Relaxed structures from a DFT study of these cases:
- tricarbonyl(cycloheptatriene)molybdenum adsorbed on a full inhibitor layer of acetic acid (bound by AcOH + OH* → C2H3O2* + H2O; 3.4 per nm²) on amorphous SiO2 with 4.1 OH per nm²
- the reaction [C2H3O2]* + Mo(cht)(CO)3 → [C2H3O2]Mo(cht)(CO)2* + CO (Mo(cht)(CO)3 = tricarbonyl(cycloheptatriene)molybdenum) at a full inhibitor layer of acetic acid (bound by AcOH + OH* → C2H3O2* + H2O; 3.4 per nm²) on amorphous SiO2 with 4.1 OH per nm²
- the reaction O-H* + Mo(cht)(CO)3 → O-Mo(CO)3(cht·H)* (Mo(cht)(CO)3 = tricarbonyl(cycloheptatriene)molybdenum) at a full inhibitor layer of acetic acid (bound by AcOH + OH* → C2H3O2* + H2O; 3.4 per nm²) on amorphous SiO2 with 4.1 OH per nm²
- the reaction Mo(cht)(CO)3 → Mo(cht)(CO)2* + CO (Mo(cht)(CO)3 = tricarbonyl(cycloheptatriene)molybdenum) at a full inhibitor layer of acetic acid (bound by AcOH + OH* → C2H3O2* + H2O; 3.4 per nm²) on amorphous SiO2 with 4.1 OH per nm²
- tricarbonyl(cycloheptatriene)molybdenum adsorbed on a full inhibitor layer of acetic acid (bound by AcOH + OH* → C2H3O2* + H2O; 3.4 per nm²), less one molecule per cell, on amorphous SiO2 with 4.1 OH per nm²
- the reaction O-H* + Mo(cht)(CO)3 → O-Mo(CO)3(cht·H)* (Mo(cht)(CO)3 = tricarbonyl(cycloheptatriene)molybdenum) at a full inhibitor layer of acetic acid (bound by AcOH + OH* → C2H3O2* + H2O; 3.4 per nm²), less one molecule per cell, on amorphous SiO2 with 4.1 OH per nm²
- the reaction [C2H3O2]* + Mo(cht)(CO)3 → [C2H3O2]Mo(cht)(CO)2* + CO (Mo(cht)(CO)3 = tricarbonyl(cycloheptatriene)molybdenum) at a full inhibitor layer of acetic acid (bound by AcOH + OH* → C2H3O2* + H2O; 3.4 per nm²), less one molecule per cell, on amorphous SiO2 with 4.1 OH per nm²
- the reaction Mo(cht)(CO)3 → Mo(cht)(CO)2* + CO (Mo(cht)(CO)3 = tricarbonyl(cycloheptatriene)molybdenum) at a full inhibitor layer of acetic acid (bound by AcOH + OH* → C2H3O2* + H2O; 3.4 per nm²), less one molecule per cell, on amorphous SiO2 with 4.1 OH per nm²

They can include metastable forms and reference structures, such as a clean host or a free molecule. Learned potentials proposed many of the starting structures, and made any amorphous part.

A slab (C18H28MoO67Si29), relaxed in r2SCAN+rVV10 with the first 34 atoms held:
143
Lattice="12.0481 0 0 -0.1842 12.0409 0 0 0 30" pbc="T T F"
H 6.495 8.504 6
H 1.397 2.37 6.221
H 5.891 4.253 6.189
H 11.44 11.547 6.236
O 0.269 11.591 6.618
O 0.771 2.226 6.933
O 8.161 3.645 7.092
H 10.633 4.226 7.212
Si 6.606 3.958 7.436
Si 6.571 8.685 7.449
Si 0.771 0.764 7.654
O 7.192 10.182 7.744
H 2.94 4.14 7.884
Si 9.444 3.98 8.027
O 5.941 2.668 8.148
O 7.549 7.546 8.092
O 5.076 8.57 8.086
O 2.237 0.405 8.21
O 6.488 5.182 8.481
O 9.145 0.083 8.704
O 11.695 0.874 8.784
O 9.067 5.368 8.81
O 3.884 10.753 8.875
O 9.703 2.679 8.951
Si 7.654 6.183 8.968
Si 7.948 10.878 9.001
Si 3.326 0.06 9.346
Si 10.2 1.178 9.301
Si 4.285 9.267 9.312
O 8.806 9.659 9.647
O 2.968 8.441 9.835
O 6.863 11.426 10.101
O 5.329 9.28 10.562
O 2.308 11.819 10.685
Si 2.999 4.297 9.329
O 3.003 5.892 9.469
O 4.472 1.164 9.662
Si 5.353 2.521 9.66
O 4.368 3.746 9.988
O 1.788 3.58 10.136
O 7.317 6.459 10.517
Si 2.846 7.023 10.582
O 6.528 2.65 10.783
O 10.342 1.101 10.905
Si 9.201 9.49 11.217
O 1.412 6.777 11.301
O 10.683 10.024 11.495
O 11.74 3.273 11.586
O 4.134 7.034 11.586
Si 1.311 3.311 11.665
O 9.023 7.975 11.733
Si 7.105 11.494 11.71
O 9.043 3.176 11.759
Si 10.454 2.361 11.933
Si 7.682 7.093 11.949
Si 4.977 8.398 11.921
Si 7.599 2.464 11.98
Si 2.004 0.29 12.132
O 7.916 0.885 12.059
O 8.181 10.376 12.094
O 1.974 1.921 12.211
O 0.32 11.819 12.351
O 6.42 7.96 12.5
O 1.757 4.567 12.617
O 5.867 11.307 12.745
Si 1.227 6.102 12.778
Si 11.423 10.608 12.805
O 4 9.257 12.878
O 8.007 5.939 13.019
O 2.742 11.608 13.254
O 10.719 1.8 13.415
O 11.764 6.07 13.396
O 0.235 9.354 13.351
O 7.067 2.841 13.476
O 1.969 7.229 13.699
O 10.389 11.24 13.898
Si 3.353 10.276 13.956
H 5.122 4.87 14.325
Si 1.153 8.479 14.359
Si 5.881 11.381 14.384
Si 10.26 0.69 14.493
O 9.312 4.208 14.481
Si 8.606 5.656 14.484
O 8.693 1.005 14.783
Si 7.362 1.915 14.789
O 6.146 0.862 14.881
Si 11.317 6.486 14.913
O 9.726 6.765 14.917
O 2.273 9.507 14.9
O 7.187 10.468 14.863
O 4.522 10.755 14.948
H 9.644 3.855 15.326
C 5.01 5.426 15.262
H 4.069 5.967 15.254
C 6.165 6.354 15.393
O 6.129 7.553 15.38
O 0.104 7.797 15.406
O 1.665 5.039 15.521
O 7.364 5.688 15.55
O 11.059 0.811 15.891
H 9.438 9.85 15.884
O 11.541 5.255 16.007
H 5.025 4.681 16.06
O 7.259 2.814 16.166
C 0.714 4.679 16.172
C 7.393 10.34 16.18
H 8.407 8.521 16.389
H 10.637 1.406 16.526
C 8.613 9.583 16.545
H 0.544 2.641 16.628
O 9.371 3.01 16.9
O 6.595 10.843 16.953
C 8.173 3.134 17.092
C 0.722 3.575 17.17
H 4.481 8.207 17.155
H 1.706 3.505 17.627
H 8.869 9.765 17.585
H 3.46 10.377 17.698
O 4.73 1.928 17.817
H 11.984 3.691 17.911
C 4.831 8.73 18.038
H 7.36 4.771 18.099
H 6.573 7.562 18.119
C 5.306 1.006 18.228
C 7.586 3.725 18.324
C 4.065 9.894 18.459
H 6.653 3.235 18.59
C 6.014 8.371 18.581
H 8.308 3.676 19.132
Mo 5.957 11.493 19.05
C 7.847 0.38 19.167
O 8.868 0.932 19.259
C 6.674 9.103 19.652
H 7.758 9.061 19.688
C 3.897 10.273 19.768
H 3.182 11.05 20.008
C 5.693 0.306 20.726
C 6.02 9.642 20.733
H 4.246 8.425 20.819
C 4.528 9.484 20.887
H 6.598 10.025 21.564
O 5.444 0.849 21.721
H 4.205 9.87 21.852

A slab (C18H28MoO67Si29), relaxed in r2SCAN+rVV10 with the first 34 atoms held:
143
Lattice="12.0481 0 0 -0.1842 12.0409 0 0 0 30" pbc="T T F"
H 6.495 8.504 6
H 1.397 2.37 6.221
H 5.891 4.253 6.189
H 11.44 11.547 6.236
O 0.269 11.591 6.618
O 0.771 2.226 6.933
O 8.161 3.645 7.092
H 10.633 4.226 7.212
Si 6.606 3.958 7.436
Si 6.571 8.685 7.449
Si 0.771 0.764 7.654
O 7.192 10.182 7.744
H 2.94 4.14 7.884
Si 9.444 3.98 8.027
O 5.941 2.668 8.148
O 7.549 7.546 8.092
O 5.076 8.57 8.086
O 2.237 0.405 8.21
O 6.488 5.182 8.481
O 9.145 0.083 8.704
O 11.695 0.874 8.784
O 9.067 5.368 8.81
O 3.884 10.753 8.875
O 9.703 2.679 8.951
Si 7.654 6.183 8.968
Si 7.948 10.878 9.001
Si 3.326 0.06 9.346
Si 10.2 1.178 9.301
Si 4.285 9.267 9.312
O 8.806 9.659 9.647
O 2.968 8.441 9.835
O 6.863 11.426 10.101
O 5.329 9.28 10.562
O 2.308 11.819 10.685
Si 3.001 4.294 9.33
O 2.997 5.889 9.476
O 4.472 1.163 9.661
Si 5.356 2.519 9.662
O 4.373 3.747 9.988
O 1.791 3.573 10.134
O 7.306 6.467 10.513
Si 2.842 7.024 10.584
O 6.529 2.634 10.79
O 10.343 1.1 10.905
Si 9.197 9.486 11.216
O 1.409 6.787 11.309
O 10.677 10.026 11.489
O 11.741 3.271 11.585
O 4.132 7.035 11.587
Si 1.312 3.31 11.664
O 9.019 7.971 11.732
Si 7.103 11.49 11.71
O 9.042 3.169 11.763
Si 10.457 2.358 11.937
Si 7.674 7.094 11.946
Si 4.973 8.399 11.921
Si 7.603 2.45 11.987
Si 2.005 0.292 12.132
O 7.928 0.872 12.072
O 8.169 10.362 12.092
O 1.978 1.922 12.212
O 0.319 11.824 12.347
O 6.413 7.958 12.51
O 1.759 4.571 12.609
O 5.854 11.316 12.734
Si 1.222 6.101 12.782
Si 11.416 10.617 12.798
O 3.994 9.257 12.878
O 7.99 5.93 13.006
O 0.231 9.361 13.341
O 2.742 11.61 13.255
O 10.724 1.805 13.421
O 11.758 6.068 13.396
O 7.071 2.818 13.485
O 1.96 7.224 13.714
O 10.373 11.253 13.878
Si 3.349 10.277 13.958
H 5.224 5.02 14.077
Si 1.143 8.486 14.353
Si 5.882 11.366 14.373
Si 10.28 0.701 14.509
O 9.31 4.217 14.473
Si 8.596 5.657 14.471
O 8.721 1.026 14.844
Si 7.371 1.909 14.809
O 7.191 10.432 14.802
O 6.176 0.832 14.904
Si 11.298 6.5 14.904
O 9.709 6.782 14.884
O 2.265 9.51 14.896
O 4.524 10.749 14.947
H 4.085 6.008 15.033
C 5.029 5.471 15.055
H 9.578 3.852 15.342
C 6.158 6.385 15.386
O 0.084 7.813 15.396
O 1.61 4.942 15.51
O 7.358 5.718 15.543
O 6.097 7.574 15.532
H 9.45 9.689 15.569
H 4.987 4.646 15.769
O 11.129 0.81 15.875
O 11.513 5.307 16.035
C 7.471 10.271 16.097
O 7.204 2.829 16.166
C 0.664 4.696 16.22
H 8.501 8.485 16.436
C 8.736 9.551 16.377
H 10.651 1.065 16.674
O 9.279 3.249 16.909
O 6.699 10.718 16.931
C 8.076 3.266 17.086
H 1.529 3.11 17.334
H 9.147 9.881 17.328
H 11.78 3.171 17.374
C 0.653 3.751 17.37
H 4.708 8.122 17.67
O 5.051 1.74 18.085
H 6.418 4.1 18.157
H 6.948 7.467 18.182
C 7.439 3.771 18.333
H 0.667 4.335 18.294
C 5.751 0.877 18.414
C 5.241 8.655 18.45
H 3.85 10.32 18.368
O 9.501 0.75 18.482
C 8.474 0.248 18.73
C 6.509 8.293 18.734
H 8.056 4.561 18.754
H 7.405 2.946 19.05
C 4.595 9.84 18.996
Mo 6.603 11.414 19.105
H 8.459 8.968 19.426
C 7.392 9.041 19.618
C 4.717 10.256 20.296
H 4.09 11.063 20.657
C 6.763 0.307 20.801
C 6.994 9.624 20.797
H 5.272 8.437 21.308
C 5.57 9.494 21.277
H 7.745 10.012 21.475
O 6.766 0.9 21.8
H 5.467 9.915 22.276

A slab (C18H28MoO67Si29), relaxed in r2SCAN+rVV10 with the first 34 atoms held:
143
Lattice="12.0481 0 0 -0.1842 12.0409 0 0 0 30" pbc="T T F"
H 6.495 8.504 6
H 1.397 2.37 6.221
H 5.891 4.253 6.189
H 11.44 11.547 6.236
O 0.269 11.591 6.618
O 0.771 2.226 6.933
O 8.161 3.645 7.092
H 10.633 4.226 7.212
Si 6.606 3.958 7.436
Si 6.571 8.685 7.449
Si 0.771 0.764 7.654
O 7.192 10.182 7.744
H 2.94 4.14 7.884
Si 9.444 3.98 8.027
O 5.941 2.668 8.148
O 7.549 7.546 8.092
O 5.076 8.57 8.086
O 2.237 0.405 8.21
O 6.488 5.182 8.481
O 9.145 0.083 8.704
O 11.695 0.874 8.784
O 9.067 5.368 8.81
O 3.884 10.753 8.875
O 9.703 2.679 8.951
Si 7.654 6.183 8.968
Si 7.948 10.878 9.001
Si 3.326 0.06 9.346
Si 10.2 1.178 9.301
Si 4.285 9.267 9.312
O 8.806 9.659 9.647
O 2.968 8.441 9.835
O 6.863 11.426 10.101
O 5.329 9.28 10.562
O 2.308 11.819 10.685
Si 3.002 4.295 9.327
O 3.015 5.892 9.454
O 4.474 1.162 9.661
Si 5.354 2.52 9.658
O 4.369 3.744 9.99
O 1.789 3.588 10.139
O 7.315 6.463 10.517
Si 2.853 7.018 10.569
O 6.541 2.66 10.765
O 10.341 1.102 10.908
Si 9.2 9.498 11.22
O 1.413 6.766 11.277
O 10.676 10.046 11.505
O 11.747 3.265 11.589
O 4.141 7.028 11.574
Si 1.319 3.306 11.668
O 9.022 7.98 11.735
Si 7.098 11.495 11.713
O 9.049 3.18 11.774
Si 10.458 2.359 11.938
Si 7.685 7.091 11.948
Si 4.981 8.392 11.919
Si 7.598 2.472 11.972
Si 2.018 0.288 12.138
O 7.903 0.892 12.054
O 8.176 10.378 12.095
O 1.99 1.92 12.209
O 0.332 11.825 12.376
O 6.418 7.945 12.519
O 1.756 4.568 12.62
Si 1.221 6.102 12.755
Si 11.41 10.632 12.821
O 5.867 11.293 12.751
O 4.015 9.228 12.9
O 8.003 5.929 13.016
O 2.787 11.583 13.209
O 10.714 1.825 13.434
O 11.755 6.074 13.368
O 0.198 9.359 13.37
O 7.042 2.87 13.451
O 1.957 7.235 13.673
H 5.435 5.277 13.85
O 10.373 11.274 13.906
Si 3.369 10.272 13.956
Si 1.145 8.482 14.343
Si 5.883 11.391 14.393
Si 10.223 0.72 14.507
Si 8.529 5.745 14.525
O 9.119 4.246 14.675
H 4.095 6.114 14.698
O 6.1 0.888 14.841
O 8.651 1.047 14.755
Si 7.315 1.945 14.77
C 5.064 5.636 14.813
Si 11.309 6.493 14.882
O 9.727 6.795 14.883
O 2.268 9.506 14.882
O 7.175 10.495 14.898
O 4.528 10.749 14.96
H 9.721 4.078 15.411
C 6.041 6.578 15.429
O 0.116 7.779 15.403
H 4.965 4.758 15.457
O 1.63 5.06 15.555
O 7.313 6.048 15.567
O 2.018 0.634 15.66
H 9.444 9.695 15.737
O 10.959 0.845 15.938
O 11.482 5.226 15.948
O 5.807 7.672 15.854
O 7.14 2.851 16.136
C 0.664 4.664 16.159
C 7.504 10.441 16.214
H 8.308 8.513 16.375
C 8.66 9.542 16.477
H 10.466 1.402 16.561
H 0.455 2.62 16.572
C 2.266 0.307 16.741
O 6.89 11.071 17.043
O 9.157 2.781 17.135
C 0.637 3.543 17.132
C 7.982 3.086 17.156
H 2.15 9.299 17.242
H 4.45 9.835 17.349
H 9.033 9.705 17.485
H 1.609 3.455 17.609
H 11.885 3.655 17.86
H 7.069 4.813 17.937
C 2.496 9.637 18.211
C 3.87 10.05 18.239
C 7.315 3.804 18.277
O 3.991 2.749 18.442
C 3.519 1.694 18.546
H 6.373 3.318 18.528
Mo 2.518 11.957 18.62
H 0.532 9.539 18.95
H 5.521 11.134 18.96
C 0.958 0.708 19.105
H 7.979 3.856 19.134
C 1.558 9.769 19.214
C 4.512 10.83 19.21
O 11.978 1.133 19.415
C 3.943 11.399 20.398
C 1.887 9.903 20.681
H 4.711 0.154 20.848
C 2.689 11.158 20.927
H 2.422 9.016 21.046
H 0.956 9.968 21.243
H 2.376 11.796 21.745

A slab (C8H20O64Si29), relaxed in r2SCAN+rVV10 with the first 34 atoms held:
121
Lattice="12.0481 0 0 -0.1842 12.0409 0 0 0 27.5" pbc="T T F"
H 6.495 8.504 6
H 1.397 2.37 6.221
H 5.891 4.253 6.189
H 11.44 11.547 6.235
O 0.269 11.591 6.618
O 0.771 2.226 6.933
O 8.161 3.645 7.092
H 10.633 4.226 7.212
Si 6.606 3.958 7.436
Si 6.571 8.685 7.449
Si 0.771 0.764 7.654
O 7.192 10.182 7.743
H 2.94 4.14 7.884
Si 9.444 3.98 8.027
O 5.941 2.668 8.148
O 7.549 7.546 8.092
O 5.076 8.57 8.086
O 2.237 0.405 8.21
O 6.488 5.182 8.481
O 9.145 0.083 8.704
O 11.695 0.874 8.784
O 9.067 5.368 8.81
O 3.884 10.753 8.875
O 9.703 2.679 8.951
Si 7.654 6.183 8.968
Si 7.948 10.878 9
Si 3.326 0.06 9.347
Si 10.2 1.178 9.301
Si 4.285 9.267 9.312
O 8.806 9.659 9.647
O 2.968 8.441 9.835
O 6.863 11.426 10.101
O 5.329 9.28 10.562
O 2.308 11.819 10.685
Si 3.002 4.297 9.327
O 3.009 5.892 9.467
O 4.472 1.164 9.661
Si 5.352 2.521 9.657
O 4.368 3.746 9.989
O 1.791 3.58 10.133
O 7.31 6.463 10.516
Si 2.847 7.023 10.578
O 6.537 2.663 10.762
O 10.338 1.1 10.906
Si 9.199 9.493 11.219
O 1.406 6.777 11.284
O 10.681 10.022 11.502
O 11.74 3.276 11.571
O 4.131 7.039 11.587
Si 1.311 3.309 11.661
O 9.012 7.978 11.736
Si 7.099 11.495 11.713
O 9.047 3.184 11.759
Si 10.456 2.366 11.925
Si 7.676 7.09 11.949
Si 4.973 8.404 11.926
Si 7.597 2.477 11.966
Si 2.005 0.286 12.135
O 7.898 0.896 12.052
O 8.187 10.386 12.094
O 1.97 1.919 12.211
O 0.32 11.815 12.353
O 6.41 7.948 12.518
O 1.75 4.57 12.613
O 5.87 11.284 12.748
Si 1.213 6.105 12.759
Si 11.411 10.617 12.815
O 3.999 9.256 12.89
O 8.001 5.925 13.011
O 2.741 11.605 13.257
O 10.726 1.827 13.416
O 7.051 2.883 13.446
O 11.747 6.067 13.37
O 0.202 9.358 13.381
O 1.949 7.229 13.687
H 5.432 5.207 13.78
O 10.375 11.271 13.893
Si 3.358 10.279 13.972
Si 1.144 8.479 14.363
Si 5.884 11.394 14.392
Si 10.229 0.72 14.483
Si 8.533 5.705 14.514
O 9.158 4.217 14.633
H 4.093 6.041 14.629
O 8.661 1.048 14.736
C 5.059 5.559 14.744
O 6.099 0.902 14.81
Si 7.324 1.944 14.755
Si 11.299 6.484 14.885
O 9.714 6.768 14.896
O 2.264 9.506 14.896
O 7.166 10.503 14.913
O 4.522 10.769 14.958
H 9.744 4.045 15.381
H 4.961 4.675 15.379
C 6.042 6.498 15.355
O 0.101 7.77 15.405
O 1.638 5.024 15.552
O 7.296 5.927 15.55
O 5.835 7.618 15.716
H 9.447 9.647 15.742
O 10.983 0.863 15.905
O 11.491 5.213 15.948
O 7.161 2.837 16.131
C 0.667 4.649 16.159
C 7.569 10.53 16.217
H 8.234 8.542 16.37
H 10.48 1.413 16.524
C 8.653 9.544 16.482
H 0.437 2.61 16.609
O 7.077 11.284 17.017
O 9.186 2.79 17.116
C 8.003 3.062 17.15
C 0.637 3.539 17.152
H 9.04 9.681 17.487
H 1.61 3.448 17.626
H 11.892 3.677 17.883
H 7.049 4.739 17.985
C 7.324 3.729 18.297
H 6.402 3.203 18.543
H 7.988 3.772 19.154

A slab (C8H20O64Si29), relaxed in r2SCAN+rVV10 with the first 34 atoms held:
121
Lattice="12.0481 0 0 -0.1842 12.0409 0 0 0 27.5" pbc="T T F"
H 6.495 8.504 6
H 1.397 2.37 6.221
H 5.891 4.253 6.189
H 11.44 11.547 6.235
O 0.269 11.591 6.618
O 0.771 2.226 6.933
O 8.161 3.645 7.092
H 10.633 4.226 7.212
Si 6.606 3.958 7.436
Si 6.571 8.685 7.449
Si 0.771 0.764 7.654
O 7.192 10.182 7.743
H 2.94 4.14 7.884
Si 9.444 3.98 8.027
O 5.941 2.668 8.148
O 7.549 7.546 8.092
O 5.076 8.57 8.086
O 2.237 0.405 8.21
O 6.488 5.182 8.481
O 9.145 0.083 8.704
O 11.695 0.874 8.784
O 9.067 5.368 8.81
O 3.884 10.753 8.875
O 9.703 2.679 8.951
Si 7.654 6.183 8.968
Si 7.948 10.878 9
Si 3.326 0.06 9.347
Si 10.2 1.178 9.301
Si 4.285 9.267 9.312
O 8.806 9.659 9.647
O 2.968 8.441 9.835
O 6.863 11.426 10.101
O 5.329 9.28 10.562
O 2.308 11.819 10.685
Si 3.002 4.298 9.327
O 3.011 5.893 9.467
O 4.472 1.164 9.662
Si 5.352 2.522 9.655
O 4.369 3.746 9.989
O 1.791 3.582 10.133
O 7.312 6.463 10.517
Si 2.847 7.023 10.579
O 6.54 2.663 10.757
O 10.34 1.102 10.906
Si 9.2 9.494 11.218
O 1.408 6.775 11.288
O 10.682 10.027 11.499
O 11.743 3.278 11.572
O 4.132 7.039 11.587
Si 1.314 3.311 11.661
O 9.015 7.98 11.737
Si 7.1 11.495 11.713
O 9.049 3.183 11.76
Si 10.459 2.368 11.925
Si 4.975 8.404 11.926
Si 7.598 2.477 11.962
Si 7.679 7.09 11.951
Si 2.008 0.287 12.135
O 7.897 0.896 12.053
O 8.188 10.386 12.094
O 1.973 1.92 12.21
O 0.323 11.817 12.359
O 6.412 7.948 12.52
O 1.756 4.569 12.614
O 5.871 11.281 12.747
Si 1.218 6.104 12.764
Si 11.411 10.619 12.814
O 4.003 9.255 12.892
O 8.006 5.928 13.015
O 2.748 11.609 13.255
O 10.73 1.826 13.414
O 7.044 2.883 13.439
O 11.754 6.062 13.379
O 0.201 9.358 13.378
O 1.953 7.233 13.688
H 5.424 5.278 13.781
O 10.371 11.271 13.891
Si 3.359 10.28 13.972
Si 1.144 8.482 14.363
Si 5.885 11.393 14.39
Si 10.23 0.72 14.48
Si 8.545 5.697 14.514
O 9.176 4.21 14.603
O 8.664 1.059 14.736
Si 7.321 1.945 14.745
H 4.107 6.093 14.682
O 6.097 0.902 14.805
C 5.068 5.593 14.764
Si 11.305 6.481 14.893
O 9.72 6.764 14.899
O 2.264 9.51 14.894
O 7.164 10.506 14.919
O 4.525 10.768 14.96
H 9.626 3.956 15.421
H 4.964 4.684 15.361
C 6.069 6.492 15.406
O 0.103 7.774 15.406
O 1.648 5.02 15.542
O 7.317 5.904 15.563
H 9.416 9.564 15.699
O 5.873 7.596 15.822
O 10.988 0.856 15.902
O 11.509 5.227 15.971
O 7.16 2.834 16.127
C 0.68 4.657 16.164
C 7.605 10.555 16.212
H 8.18 8.548 16.424
H 10.502 1.418 16.522
C 8.652 9.531 16.475
H 0.436 2.623 16.626
O 7.168 11.352 17.002
O 9.202 2.871 17.07
C 8 3.04 17.147
C 0.656 3.551 17.162
H 9.089 9.689 17.457
H 1.638 3.451 17.617
H 11.928 3.7 17.909
H 6.793 4.474 18.118
C 7.295 3.536 18.363
H 6.525 2.819 18.65
H 8.001 3.687 19.174

A slab (C18H28MoO67Si29), relaxed in r2SCAN+rVV10 with the first 34 atoms held:
143
Lattice="12.0481 0 0 -0.1842 12.0409 0 0 0 30" pbc="T T F"
H 6.495 8.504 6
H 1.397 2.37 6.221
H 5.891 4.253 6.189
H 11.44 11.547 6.235
O 0.269 11.591 6.618
O 0.771 2.226 6.933
O 8.161 3.645 7.092
H 10.633 4.226 7.212
Si 6.606 3.958 7.436
Si 6.571 8.685 7.449
Si 0.771 0.764 7.654
O 7.192 10.182 7.744
H 2.94 4.14 7.884
Si 9.444 3.98 8.027
O 5.941 2.668 8.148
O 7.549 7.546 8.092
O 5.076 8.57 8.086
O 2.237 0.405 8.21
O 6.488 5.182 8.481
O 9.145 0.083 8.704
O 11.695 0.874 8.784
O 9.067 5.368 8.81
O 3.884 10.753 8.875
O 9.703 2.679 8.951
Si 7.654 6.183 8.968
Si 7.948 10.878 9.001
Si 3.326 0.06 9.346
Si 10.2 1.178 9.301
Si 4.285 9.267 9.312
O 8.806 9.659 9.647
O 2.968 8.441 9.835
O 6.863 11.426 10.101
O 5.329 9.28 10.562
O 2.308 11.819 10.685
Si 3.012 4.305 9.335
O 3.013 5.9 9.483
O 4.472 1.164 9.663
Si 5.365 2.516 9.668
O 4.38 3.745 9.989
O 1.798 3.622 10.167
O 7.279 6.479 10.504
Si 2.842 7.03 10.594
O 6.532 2.63 10.808
O 10.338 1.087 10.902
Si 9.205 9.464 11.208
O 1.409 6.786 11.323
O 10.699 9.988 11.428
O 11.746 3.253 11.59
O 4.124 7.05 11.605
Si 1.309 3.329 11.687
O 9.005 7.949 11.73
Si 7.119 11.471 11.713
O 9.063 3.158 11.758
Si 10.467 2.33 11.949
Si 7.651 7.081 11.946
Si 4.969 8.416 11.923
Si 7.626 2.44 11.995
Si 1.996 0.318 12.118
O 7.927 0.858 12.083
O 8.191 10.349 12.087
O 2.01 1.951 12.22
O 0.29 11.901 12.282
O 6.403 7.968 12.527
O 1.715 4.582 12.676
Si 11.445 10.634 12.708
Si 1.18 6.122 12.797
O 5.89 11.256 12.753
O 3.985 9.274 12.876
O 7.909 5.879 12.984
O 0.419 9.446 13.132
O 2.725 11.645 13.257
O 10.726 1.776 13.425
O 11.721 6.083 13.422
O 7.161 2.809 13.513
O 1.92 7.211 13.764
O 10.367 11.189 13.788
Si 3.354 10.313 13.947
H 5.266 6.285 14.033
H 5.519 4.556 14.166
Si 1.146 8.564 14.276
Si 5.93 11.342 14.396
Si 10.396 0.627 14.532
Si 8.519 5.724 14.469
O 9.297 4.322 14.599
C 5.192 5.441 14.717
O 9.59 6.933 14.711
H 2.739 1.94 14.814
Si 7.473 1.869 14.82
Si 11.175 6.692 14.844
O 6.245 0.826 14.859
O 8.832 1.005 14.92
O 2.272 9.545 14.889
O 7.176 10.393 14.912
O 4.528 10.781 14.939
H 0.441 2.51 15.101
H 4.165 5.323 15.053
O -0.084 8.066 15.204
H 1.33 3.952 15.535
H 9.441 3.986 15.515
O 7.39 5.931 15.631
O 11.376 0.647 15.752
C 2.43 2.127 15.843
C 1.133 2.916 15.841
H 9.51 9.789 15.819
C 6.076 5.658 15.902
H 2.556 11.981 16.051
O 7.236 2.801 16.157
O 11.397 5.746 16.17
C 7.514 10.407 16.24
H 3.217 2.74 16.299
H 8.446 8.515 16.377
C 8.709 9.565 16.525
C 2.405 0.816 16.59
O 1.495 6.084 16.761
O 5.718 5.63 17.045
O 6.878 11.037 17.043
O 9.165 3.446 17.094
H 11.558 3.539 17.131
C 0.349 5.963 17.09
C 0.434 2.975 17.155
C 7.992 3.15 17.212
O 0.124 9.471 17.626
H 9.03 9.723 17.551
C -0.006 10.611 17.555
Mo 0.108 0.556 17.709
C 2.46 0.728 17.962
C 10.229 0.743 18.221
C 0.885 2.679 18.427
H 6.469 3.959 18.401
H 2.706 11.889 18.43
C 7.228 3.178 18.485
C 11.86 6.042 18.48
O 9.155 0.81 18.614
H 6.72 2.223 18.621
H 11.069 5.308 18.633
H 11.412 7.032 18.6
C 1.798 1.65 18.829
H 0.616 5.928 19.201
H 0.325 3.109 19.252
H 7.893 3.384 19.317
C -0.13 11.957 19.571
H 1.971 1.551 19.893
O 11.806 11.533 20.637
